Relaxed structures from a DFT study of these cases:
- a regular As-As bond with added 2 H near the interface of Al2O3 on As-terminated In0.5Ga0.5As(001)
- a regular As-As bond near the interface of Al2O3 on As-terminated In0.5Ga0.5As(001)

They can include metastable forms and reference structures, such as a clean host or a free molecule. Learned potentials proposed many of the starting structures, and made any amorphous part.

A periodic cell (Al58As56Ga24H6In24O81, charge +3, net moment 1 μB), relaxed in r2SCAN:
249
Lattice="11.849 0 0 0 11.7451 0 -0.5169 -0.4714 31.2563" pbc="T T T"
As 0.902 0.711 0.237
As 4.113 4.663 0.198
As 7.95 2.057 0.266
As 8.137 7.707 0.263
As 10.618 4.789 0.379
H 5.206 5.699 0.418
As 0.631 6.466 0.461
As 9.591 9.685 0.637
As 4.02 9.956 0.678
In 11.771 2.741 1.573
In 5.724 2.926 1.686
In 5.959 8.587 1.714
Ga 8.526 -0.017 1.759
Ga 2.591 11.646 1.755
Ga 2.558 5.644 1.858
Ga 9.015 5.897 1.865
In 11.659 8.563 1.87
As 4.126 1.354 3.091
As 10.075 1.366 3.114
As 7.383 4.401 3.099
As 4.099 7.185 3.106
As 1.391 4.086 3.306
As 1.397 10.081 3.258
As 7.311 10.171 3.282
As 10.131 7.256 3.517
Ga 8.679 2.811 4.58
In 5.706 5.728 4.637
In 11.593 11.591 4.645
Ga 2.84 2.746 4.717
Ga 2.795 8.634 4.679
In 5.651 11.635 4.672
In 11.705 5.619 4.784
Ga 8.686 8.728 4.807
As 1.424 1.258 6.108
As 7.322 1.341 6.077
As 4.178 4.228 6.149
As 7.277 7.201 6.139
As 4.113 10.122 6.142
As 10.012 4.197 6.153
As 1.452 7.16 6.151
As 10.075 10.156 6.21
In 11.666 2.728 7.571
In 5.759 2.757 7.627
Ga 2.79 5.687 7.591
Ga 8.652 5.71 7.584
In 11.673 8.618 7.623
In 5.705 8.659 7.624
Ga 2.746 11.556 7.623
Ga 8.669 11.623 7.583
As 10.059 1.285 9.04
As 1.402 4.226 9.024
As 7.319 10.138 9.046
As 4.138 1.28 9.076
As 7.322 4.255 9.089
As 4.131 7.14 9.053
As 10.027 7.156 9.062
As 1.41 10.083 9.1
Ga 2.763 2.776 10.494
Ga 8.721 2.763 10.475
In 11.609 5.637 10.499
Ga 2.769 8.567 10.519
Ga 8.654 8.652 10.51
In 11.63 11.556 10.522
In 5.685 5.691 10.558
In 5.737 11.557 10.562
As 1.37 1.34 11.938
As 7.364 1.343 11.963
As 10.073 4.132 12.011
As 4.097 4.209 12.04
As 1.372 7.083 11.954
As 7.283 7.173 11.993
As 4.164 10.001 11.97
As 10.021 10.111 11.99
Ga 2.761 -0.194 13.241
Ga 8.633 5.617 13.336
Ga 8.723 -0.08 13.439
In 11.603 8.552 13.36
In 5.782 2.776 13.461
Ga 2.665 5.631 13.492
In -0.163 2.724 13.562
In 5.716 8.581 13.575
As 4.194 1.137 14.714
As 1.328 10.166 14.661
As 10.03 6.985 14.768
As 7.426 10.185 14.873
As 7.316 4.29 14.984
As 3.978 7.077 14.982
As 10.12 1.278 15.12
As 1.412 4.112 15.153
Ga 8.864 8.598 16.175
Ga 2.704 8.856 16.175
Ga 2.901 2.395 16.328
Ga 8.655 2.815 16.433
In 11.509 5.634 16.449
In 5.613 11.404 16.355
In 5.548 5.558 16.512
In -0.132 11.369 16.477
As 6.6 7.91 17.049
As 0.715 7.847 17.429
H 8.418 0.232 17.742
As 2.075 0.435 17.804
As 7.299 1.257 17.771
As 4.56 3.431 17.804
As 10.617 9.327 17.815
As 3.764 10.295 17.899
As 9.919 4.435 18.234
H 1.088 7.648 18.887
Al 6.781 8.041 19.29
Al 2.997 4.045 19.416
H 9.905 7.901 19.395
O 9.631 -0.28 19.755
Al -0.18 3.736 19.848
O 1.373 4.717 19.754
O 0.036 1.934 19.913
Al 8.699 5.774 19.947
Al 1.637 1.065 20.117
O 6.963 6.421 20.095
Al 7.479 1.714 20.185
O 9.508 7.438 20.203
O 6.883 9.568 20.174
O 4.55 0.429 20.327
Al 10.425 1.035 20.488
O 9.144 2.299 20.54
O 2.742 2.536 20.511
O 3.816 5.306 20.504
Al 8.352 10.631 20.518
Al 4.503 2.073 20.669
O 6.151 2.81 20.697
Al 5.617 10.903 20.718
O 7.16 0.125 20.986
Al 2.061 5.887 21.032
Al 5.423 5.928 20.962
O 1.274 -0.073 21.367
O 2.501 7.551 21.421
O 5.13 7.675 21.354
O 11.143 3.847 21.575
O 8.714 4.988 21.557
O 0.292 6.397 21.715
H 5.918 8.129 21.689
Al 10.031 8.25 21.739
O -0.198 8.965 21.91
O 9.178 9.824 21.861
Al 9.331 3.343 22
O 4.702 10.134 22.084
Al 3.725 8.583 22.234
O 10.564 0.721 22.271
O 4.383 2.746 22.427
Al 6.161 3.356 22.447
O 6.216 5.174 22.37
Al 0.767 10.444 22.429
O 2.001 4.826 22.496
Al 1.045 7.825 22.489
O 7.796 2.608 22.663
Al 0.182 4.93 22.669
Al 2.739 3.291 22.844
Al 7.897 5.904 22.907
O 9.238 7.188 22.927
O 2.111 9.391 23.012
Al 9.785 10.852 23.205
Al 11.426 1.862 23.341
O 1.226 2.535 23.327
Al 4.81 11.059 23.646
O 5.9 0.811 23.741
O 10.108 3.023 23.67
O 4.001 7.748 23.834
O -0.38 10.715 23.839
O 8.507 0.043 23.977
Al 7.503 1.5 24.006
O 3.545 0.566 24.173
O 7.053 7.114 24.17
O 1.153 7.443 24.222
O 6.075 3.212 24.294
O 11.445 5.186 24.349
O 8.294 4.892 24.383
O 6.153 10.07 24.39
Al 4.654 1.986 24.484
O 9.076 9.457 24.494
O 3.241 3.335 24.647
Al 8.785 7.739 24.596
Al 2.576 8.6 24.736
Al 5.368 7.216 24.809
Al 9.944 4.308 24.915
O 3.782 10.008 24.905
O 0.011 1.378 24.997
Al 7.754 10.484 24.963
Al 6.665 4.638 25.136
Al 1.521 2.4 25.25
O 5.114 5.516 25.304
Al -0.106 -0.298 25.43
Al 0.769 6.128 25.388
Al 3.04 -0.269 25.736
O 7.894 1.665 25.804
Al 3.591 4.66 25.851
O 9.585 7.001 25.919
O 2.444 5.932 25.96
Al 5.364 9.884 26.027
O 1.384 10.713 25.959
O 2.457 1.32 26.33
O 4.95 1.989 26.29
O 0.978 3.691 26.27
O 5.36 8.124 26.338
O 10.329 0.052 26.488
O 9.848 3.459 26.456
O 2.277 8.452 26.478
Al 9.521 1.672 26.619
O 7.157 10.281 26.6
Al 6.568 2.319 26.797
O 6.825 4.083 26.769
O 4.453 11.138 26.918
O 0.267 6.731 26.983
Al 10.527 7.594 27.269
O 11.153 9.272 27.298
Al 1.141 9.569 27.441
O 3.514 3.87 27.473
Al 3.508 2.052 27.58
Al 2.132 6.957 27.569
Al 1.107 3.665 28.008
Al 10.632 10.848 28.012
Al 5.212 7.619 28.064
Al 9.694 3.705 28.332
O 3.846 6.522 28.28
O 8.441 8.449 28.322
Al 7.718 10.011 28.268
O 9.383 1.927 28.386
Al 6.76 4.843 28.363
O 6.597 6.582 28.427
O 0.474 11.153 28.392
O 6.903 2.005 28.457
O 1.864 2.15 28.658
O 11.354 4.118 28.685
O 1.689 5.319 28.703
O 9.062 11.112 28.745
Al 4.764 11.222 28.686
O 8.463 4.91 28.769
O 10.308 6.764 28.846
O 1.741 8.427 28.794
O 4.693 9.143 28.812
O 4.457 1.335 28.939
Al 3.644 4.883 29.007
O 6.559 11.144 29.032
Al 8.431 6.853 29.094
Al 8.005 0.793 29.24
O 5.434 4.093 29.234
O 2.964 11.028 29.183
Al -0.096 5.765 29.305
Al 1.559 0.477 29.383
Al 3.065 9.273 29.61
Al 5.679 2.353 29.738
H 9.493 9.406 30.461

A periodic cell (Al58As56Ga24H6In24O81, charge +2), relaxed in r2SCAN:
249
Lattice="11.849 0 0 0 11.7451 0 -0.5169 -0.4714 31.2563" pbc="T T T"
As 0.927 0.712 0.224
As 4.132 4.688 0.211
As 7.955 2.05 0.272
As 8.124 7.737 0.257
As 10.647 4.806 0.409
H 5.244 5.705 0.417
As 0.669 6.477 0.525
As 3.471 9.328 0.629
As 9.611 9.69 0.651
In 11.804 2.728 1.573
In 5.793 8.707 1.561
Ga 2.648 11.439 1.606
In 5.721 2.911 1.707
Ga 8.529 -0.019 1.772
Ga 2.626 5.685 1.923
Ga 9.005 5.918 1.859
In 11.691 8.589 1.905
As 4.103 1.272 3.023
As 10.094 1.362 3.128
As 7.391 4.395 3.12
As 4.19 7.169 3.189
As 7.259 10.143 3.226
As 1.418 4.082 3.312
As 1.403 10.108 3.316
As 10.133 7.256 3.524
Ga 8.696 2.808 4.583
In 5.66 11.638 4.648
Ga 2.852 2.692 4.686
In 5.719 5.694 4.697
Ga 2.816 8.613 4.683
In 11.596 11.592 4.68
In 11.722 5.617 4.782
Ga 8.655 8.721 4.78
As 1.432 1.26 6.145
As 7.332 1.333 6.088
As 4.178 4.174 6.174
As 10.03 4.201 6.172
As 1.462 7.154 6.176
As 7.293 7.193 6.178
As 4.136 10.122 6.157
As 10.047 10.15 6.216
Ga 8.678 -0.115 7.603
In 5.775 2.741 7.648
In 11.684 2.745 7.597
Ga 2.802 5.668 7.602
Ga 8.68 5.718 7.608
In 11.676 8.626 7.617
In 5.726 8.67 7.649
Ga 2.771 11.552 7.633
As 4.156 1.273 9.112
As 10.072 1.3 9.078
As 1.42 4.23 9.076
As 7.342 4.25 9.114
As 4.139 7.142 9.078
As 10.052 7.171 9.095
As 1.42 10.087 9.115
As 7.345 10.15 9.094
Ga 2.786 2.767 10.528
Ga 8.737 2.78 10.525
In 11.633 5.663 10.534
Ga 2.777 8.577 10.542
Ga 8.704 8.678 10.547
In 11.665 11.578 10.543
In 5.71 5.698 10.569
In 5.764 11.575 10.6
As 1.397 1.343 12.002
As 7.39 1.352 12.033
As 1.373 7.118 12.013
As 7.314 7.193 12.004
As 4.18 10.02 12.001
As 10.093 10.129 12.05
As 4.13 4.207 12.067
As 10.091 4.171 12.061
Ga 2.794 -0.192 13.309
Ga 8.676 5.69 13.38
Ga 8.786 -0.068 13.486
In 5.8 2.789 13.525
Ga 2.672 5.621 13.484
In -0.175 8.612 13.49
In -0.144 2.756 13.599
In 5.765 8.614 13.571
As 4.165 1.192 14.801
As 1.436 10.199 14.835
As 3.979 7.127 14.932
As 9.99 7.101 14.874
As 7.452 10.199 14.907
As 7.334 4.375 15.02
As 10.156 1.305 15.163
As 1.415 4.189 15.176
Ga 8.832 8.727 16.33
Ga 2.816 8.821 16.334
In 5.676 11.478 16.339
Ga 2.811 2.446 16.414
Ga 8.694 2.887 16.428
In 5.489 5.662 16.436
In 11.552 5.759 16.47
In -0.102 11.424 16.609
As 6.587 7.88 17.539
As 0.74 7.937 17.569
H 8.428 0.32 17.751
As 2.115 0.522 17.819
As 7.318 1.352 17.755
As 4.564 3.496 17.801
As 4.697 9.573 17.915
As 10.63 9.423 17.996
As 9.953 4.543 18.233
H 6.523 5.351 18.842
H 1.068 7.633 19.016
H 3.895 0.28 19.352
Al 2.924 4.018 19.37
O 1.353 4.745 19.728
O 9.592 -0.144 19.759
O 6.809 5.548 19.756
O -0.055 2.053 19.93
Al -0.221 3.839 19.874
Al 6.929 7.987 19.905
Al 1.477 1.136 20.045
Al 8.677 5.68 19.99
O 4.542 0.472 20.09
O 6.992 9.705 20.147
Al 7.479 1.798 20.164
Al 10.389 1.138 20.53
O 9.114 2.409 20.546
O 2.698 2.514 20.468
O 3.777 5.204 20.517
O 8.628 7.445 20.452
Al 5.642 10.836 20.527
Al 8.342 10.771 20.547
Al 4.466 2.183 20.621
O 6.122 2.829 20.7
O 7.054 0.23 20.921
Al 5.397 5.754 20.926
Al 2.098 5.893 21.027
O 5.515 7.523 21.034
O 1.113 -0.048 21.259
O 2.65 7.564 21.373
O 11.122 3.939 21.605
O 8.705 4.997 21.626
O 0.379 6.447 21.595
Al 9.83 8.28 21.666
O -0.32 8.944 21.828
O 9.116 9.91 21.875
O 4.733 10.125 21.93
Al 4.152 8.373 21.972
Al 9.322 3.368 22.067
O 10.499 0.823 22.296
O 4.355 2.754 22.38
O 6.221 5.166 22.389
Al 1.084 7.917 22.367
Al 0.646 10.464 22.355
Al 6.157 3.345 22.469
O 1.981 4.822 22.492
Al 0.175 5.052 22.648
O 7.786 2.598 22.677
Al 2.722 3.299 22.875
Al 7.914 5.951 22.952
O 9.315 7.191 22.989
O 1.948 9.456 22.986
Al 9.734 10.86 23.248
O 1.239 2.492 23.347
Al 11.407 1.906 23.378
Al 4.802 11.027 23.567
O 5.88 0.807 23.705
O 10.102 3.072 23.712
O 4.138 7.767 23.664
O 11.416 10.769 23.809
O 8.462 0.051 23.998
Al 7.471 1.509 24.031
O 3.539 0.557 24.112
O 1.248 7.36 24.061
O 7.103 7.143 24.183
O 6.062 3.191 24.299
O -0.401 5.232 24.332
O 6.141 10.064 24.347
O 8.285 4.897 24.406
Al 4.643 1.955 24.502
Al 2.588 8.618 24.546
O 9.075 9.476 24.515
O 3.264 3.335 24.642
Al 8.833 7.752 24.627
Al 5.409 7.221 24.764
O 3.778 10.004 24.812
O -0.035 1.415 25.033
Al 9.953 4.37 24.951
Al 7.723 10.475 24.963
Al 6.667 4.619 25.143
Al 1.505 2.398 25.26
O 5.132 5.522 25.264
Al 0.819 6.166 25.314
Al -0.135 -0.277 25.412
Al 3.026 -0.278 25.672
O 7.888 1.686 25.818
Al 3.619 4.661 25.844
O 2.471 5.924 25.919
O 9.596 6.969 25.942
O 1.367 10.752 25.908
Al 5.33 9.871 25.982
O 2.479 1.321 26.29
O 4.963 1.967 26.291
O 0.978 3.693 26.27
O 5.332 8.115 26.293
O 2.26 8.459 26.304
O 10.303 0.05 26.477
O 9.848 3.487 26.473
Al 9.528 1.691 26.619
O 7.12 10.252 26.586
Al 6.566 2.323 26.827
O 6.804 4.088 26.781
O 0.304 6.759 26.895
O 4.419 11.12 26.867
O 11.154 9.273 27.248
Al 10.579 7.574 27.262
Al 1.15 9.57 27.334
O 3.53 3.872 27.461
Al 2.147 6.999 27.48
Al 3.501 2.052 27.572
Al 1.103 3.672 28.006
Al 5.211 7.631 28.035
Al 10.636 10.839 27.996
O 3.843 6.531 28.227
Al 9.697 3.714 28.348
O 8.458 8.455 28.323
Al 7.714 10.009 28.255
O 0.483 11.152 28.347
O 9.389 1.934 28.386
Al 6.758 4.864 28.373
O 6.598 6.602 28.412
O 6.915 2.029 28.483
O 1.868 2.144 28.63
O 1.783 8.46 28.648
Al 4.761 11.219 28.645
O 11.36 4.111 28.71
O 1.687 5.317 28.7
O 9.061 11.111 28.729
O 8.468 4.928 28.773
O 10.362 6.76 28.845
O 4.709 9.169 28.766
O 4.472 1.341 28.912
Al 3.627 4.907 28.995
O 6.561 11.162 28.999
Al 8.459 6.867 29.107
Al 8.007 0.791 29.244
O 5.43 4.109 29.237
O 2.984 11.045 29.178
Al 1.561 0.463 29.361
Al -0.078 5.738 29.385
Al 3.068 9.282 29.585
Al 5.668 2.365 29.749
H 9.53 9.43 30.482

A periodic cell (Al58As56Ga24H6In24O81, charge +2), relaxed in r2SCAN:
249
Lattice="11.849 0 0 0 11.7451 0 -0.5169 -0.4714 31.2563" pbc="T T T"
As 0.897 0.703 0.208
As 7.97 2.059 0.245
As 4.145 4.715 0.242
As 8.12 7.758 0.247
As 10.66 4.846 0.434
H 5.259 5.732 0.435
As 0.686 6.513 0.562
As 3.449 9.324 0.625
As 9.611 9.707 0.64
In 11.809 2.741 1.559
In 5.779 8.732 1.558
Ga 2.635 11.449 1.588
In 5.726 2.924 1.697
Ga 8.532 0.006 1.757
Ga 2.637 5.712 1.945
Ga 9 5.944 1.866
In 11.684 8.624 1.92
As 4.098 1.289 3.005
As 10.094 1.385 3.119
As 7.392 4.411 3.113
As 4.194 7.2 3.203
As 7.257 10.17 3.209
As 1.419 4.096 3.306
As 1.404 10.138 3.32
As 10.125 7.284 3.527
Ga 8.698 2.832 4.578
In 5.656 11.663 4.634
Ga 2.855 2.711 4.677
In 5.724 5.715 4.694
Ga 2.815 8.643 4.689
In 11.595 11.624 4.677
In 11.721 5.638 4.771
Ga 8.649 8.753 4.775
As 1.431 1.292 6.138
As 7.326 1.36 6.076
As 4.174 4.2 6.162
As 10.027 4.23 6.165
As 1.455 7.181 6.167
As 7.29 7.223 6.17
As 4.135 10.158 6.155
As 10.042 10.183 6.205
Ga 8.674 -0.083 7.593
In 5.773 2.773 7.637
In 11.684 2.779 7.591
Ga 2.8 5.697 7.59
Ga 8.678 5.751 7.599
In 5.724 8.702 7.641
In 11.671 8.659 7.606
Ga 2.768 11.59 7.629
As 4.148 1.318 9.104
As 10.068 1.335 9.064
As 1.418 4.267 9.069
As 7.336 4.287 9.101
As 4.134 7.175 9.063
As 10.045 7.208 9.082
As 1.411 10.125 9.101
As 7.341 10.185 9.084
In 11.66 -0.126 10.534
Ga 2.783 2.813 10.529
Ga 8.734 2.817 10.508
In 11.626 5.702 10.518
Ga 2.773 8.616 10.521
Ga 8.699 8.714 10.538
In 5.758 -0.127 10.582
In 5.705 5.735 10.558
As 1.393 1.384 11.993
As 7.381 1.394 12.011
As 10.086 4.21 12.04
As 1.365 7.167 11.987
As 7.307 7.229 11.994
As 4.174 10.062 11.973
As 10.083 10.171 12.038
As 4.126 4.261 12.071
Ga 2.796 -0.156 13.292
Ga 8.667 5.718 13.365
Ga 8.769 -0.025 13.469
In 5.807 2.835 13.515
Ga 2.651 5.685 13.473
In -0.173 8.662 13.472
In 5.759 8.669 13.546
In -0.151 2.803 13.583
As 4.162 1.239 14.775
As 9.992 7.14 14.841
As 1.413 10.268 14.822
As 3.957 7.225 14.92
As 7.429 10.245 14.897
As 7.335 4.42 15.019
As 10.136 1.347 15.127
As 1.412 4.245 15.15
In 5.664 -0.195 16.338
Ga 8.848 8.774 16.281
Ga 2.754 8.885 16.34
Ga 2.806 2.495 16.394
Ga 8.71 2.922 16.421
In 5.419 5.681 16.382
In 11.552 5.808 16.441
In -0.091 -0.201 16.607
As 6.578 7.868 17.485
As 0.704 7.996 17.566
As 7.322 1.374 17.74
As 4.592 3.56 17.74
H 8.438 0.332 17.791
As 2.142 0.554 17.77
As 10.609 9.496 17.951
As 4.745 9.658 17.99
As 10.013 4.519 18.188
H 6.557 5.188 18.847
H 7.223 9.752 18.894
H 1.031 7.701 19.014
Al 2.992 4.033 19.383
O 1.423 4.817 19.696
O 6.857 5.497 19.73
O 0.014 2.114 19.802
Al -0.129 3.885 19.847
Al 7.028 7.75 19.831
O 7.327 9.558 19.851
O 9.742 -0.211 19.986
Al 1.55 1.157 20.019
Al 8.751 5.474 20.022
Al 7.409 1.754 20.15
O 9.039 2.418 20.401
O 8.695 7.261 20.45
Al 5.384 10.907 20.439
O 4.266 0.432 20.452
Al 10.456 1.251 20.468
O 2.704 2.593 20.491
O 3.814 5.216 20.542
Al 8.414 10.756 20.65
O 6.998 0.082 20.779
Al 4.38 2.055 20.839
O 6.044 2.748 20.754
Al 5.448 5.673 20.923
Al 2.13 5.925 21.019
O 5.627 7.45 21.016
O 0.939 0.025 21.21
O 2.69 7.601 21.361
O 11.189 4.002 21.561
O 0.395 6.509 21.568
Al 9.833 8.128 21.646
O 8.723 4.832 21.66
Al 4.253 8.297 21.948
O 11.459 8.943 21.851
O 4.836 10.007 21.929
O 8.985 9.708 21.957
Al 9.424 3.155 22.085
O 10.465 1.443 22.216
Al 1.102 7.974 22.338
Al 0.557 10.51 22.294
O 6.248 5.092 22.388
O 4.339 2.765 22.521
Al 6.207 3.269 22.502
O 1.993 4.899 22.512
Al 0.169 5.121 22.639
O 7.825 2.456 22.671
Al 7.917 5.833 22.925
Al 2.734 3.405 22.972
O 9.319 7.085 23.013
O 1.865 9.537 22.967
O 1.275 2.571 23.436
Al 9.622 10.422 23.441
Al 11.417 2.14 23.467
Al 4.815 10.998 23.538
O 4.141 7.747 23.647
O 5.902 0.764 23.686
O 11.282 10.89 23.708
O 10.121 3.29 23.814
O 8.457 -0.149 24.003
Al 7.527 1.368 24.016
O 1.279 7.409 24.03
O 3.558 0.544 24.108
O 7.068 7.111 24.164
O 6.097 3.156 24.319
O -0.341 5.321 24.339
O 6.11 10.017 24.387
Al 4.656 1.948 24.477
O 8.242 4.931 24.458
Al 2.566 8.657 24.513
O 3.273 3.357 24.723
Al 8.778 7.536 24.673
O 9.019 9.277 24.695
Al 5.386 7.19 24.766
O 3.757 9.997 24.788
O -0.068 1.491 25.077
Al 9.954 4.582 25.062
Al 7.665 10.366 25.057
Al 6.652 4.588 25.169
Al -0.164 -0.216 25.342
Al 1.525 2.431 25.314
O 5.131 5.499 25.292
Al 0.869 6.229 25.295
Al 3.005 -0.28 25.646
O 7.935 1.633 25.781
O 1.314 10.75 25.821
Al 3.628 4.665 25.908
O 2.492 5.94 25.936
O 9.642 6.712 25.935
Al 5.257 9.828 26
O 2.471 1.301 26.301
O 4.973 1.923 26.279
O 0.984 3.698 26.335
O 5.287 8.074 26.299
O 2.247 8.471 26.28
O 10.29 0.029 26.436
O 9.839 3.54 26.513
Al 9.579 1.722 26.584
O 7.048 10.184 26.653
Al 6.591 2.274 26.783
O 6.804 4.044 26.8
O 0.321 6.766 26.883
O 4.367 11.087 26.876
O 11.122 9.224 27.208
Al 10.573 7.507 27.269
Al 1.121 9.557 27.287
O 3.549 3.849 27.503
Al 2.14 7.002 27.488
Al 3.517 2.022 27.576
Al 10.626 10.805 27.941
Al 5.195 7.597 28.044
Al 1.097 3.643 28.06
O 3.825 6.507 28.25
O 8.495 8.385 28.262
Al 7.707 9.941 28.294
O 0.477 11.116 28.303
O 9.414 1.903 28.364
O 6.929 1.955 28.438
Al 9.698 3.693 28.366
Al 6.753 4.83 28.386
O 6.587 6.572 28.413
O 1.877 2.11 28.646
O 1.767 8.46 28.625
O 1.676 5.288 28.742
O 9.06 11.059 28.701
Al 4.758 11.185 28.654
O 11.358 4.063 28.775
O 8.459 4.9 28.803
O 4.692 9.141 28.764
O 4.486 1.305 28.911
O 10.375 6.707 28.855
Al 3.614 4.885 29.032
O 6.56 11.104 29.04
Al 8.468 6.823 29.122
Al 8.03 0.753 29.219
O 2.977 11.028 29.191
Al 1.546 0.429 29.348
O 5.447 4.063 29.264
Al -0.08 5.691 29.447
Al 3.045 9.267 29.578
Al 5.706 2.316 29.72
H 9.553 9.434 30.476
